Relaxed surfaces of C3Si2Be2 (P42/nmc)

Miller indices refer to the conventional cell with roughly a = 3.0 Å, c = 13.4 Å. A slab's termination, or an adsorbate's site, needn't be the most stable one. Unless it was free, the lattice is the bulk crystal's, which may come from another functional.

A (001) slab (4 Be, 6 C and 4 Si atoms), relaxed in r2SCAN:
14
Lattice="3.0588 0 0 0 3.0588 0 0 0 26.5111" pbc="T T F"
Be 0 1.529 7.245
C 0 0 7.755
Si 1.529 0 8.855
C 1.529 1.529 9.961
Si 0 1.529 11.049
C 0 0 12.188
Be 1.529 0 13.058
Be 0 1.529 13.453
C 1.529 1.529 14.323
Si 1.529 0 15.462
C 0 0 16.55
Si 0 1.529 17.657
C 1.529 1.529 18.756
Be 1.529 0 19.266

A (103) slab (20 Be, 30 C and 20 Si atoms), relaxed in r2SCAN:
70
Lattice="3.0588 0 0 0 16.0644 0 0 0 25.2432" pbc="T T F"
Be 0 7.293 6.776
Si 1.529 4.539 6.9
Si 0 1.713 7.338
C 0 5.506 7.3
C 1.529 8.118 7.337
Be 0 13.881 7.356
C 1.529 2.724 7.509
C 0 10.902 7.642
Be 1.529 15.269 7.587
C 0 0.002 7.73
C 1.529 13.56 7.72
Si 0 9.151 7.993
Si 1.529 11.767 8.112
Be 1.529 6.602 8.169
Be 0 5.328 9.238
Si 1.529 2.735 9.536
Be 1.529 13.716 9.592
Si 0 0.016 9.654
C 1.529 6.33 9.9
C 0 9.082 9.933
C 0 3.724 10.045
C 1.529 11.825 10.145
C 1.529 1.002 10.219
C 0 14.394 10.34
Si 0 7.338 10.562
Si 1.529 10.011 10.595
Be 0 12.598 10.634
Be 1.529 4.8 10.772
Be 0 3.584 11.867
Si 1.529 1.028 12.101
Be 1.529 11.913 12.105
Si 0 14.439 12.189
C 0 7.319 12.424
C 1.529 4.612 12.527
C 1.529 10.042 12.513
C 0 2.012 12.716
C 0 12.647 12.73
C 1.529 15.37 12.819
Si 0 5.596 13.143
Si 1.529 8.25 13.054
Be 0 10.776 13.138
Be 1.529 3.04 13.376
Be 0 1.824 14.472
Be 1.529 10.09 14.609
Si 0 12.678 14.649
Si 1.529 15.351 14.681
C 1.529 8.294 14.903
C 0 5.622 15.024
C 0 10.864 15.098
C 1.529 2.9 15.199
C 0 0.294 15.343
C 1.529 13.606 15.31
Si 1.529 6.609 15.589
Si 0 3.89 15.707
Be 0 8.973 15.651
Be 1.529 1.296 16.005
Be 0 0.022 17.074
Si 0 10.922 17.132
Si 1.529 13.538 17.25
C 1.529 6.623 17.514
C 0 9.128 17.524
C 1.529 11.787 17.601
C 0 3.901 17.734
Be 0 7.42 17.656
C 1.529 1.118 17.943
Si 1.529 4.911 17.905
Be 1.529 8.808 17.887
C 0 14.571 17.906
Si 0 2.086 18.343
Be 1.529 15.395 18.467
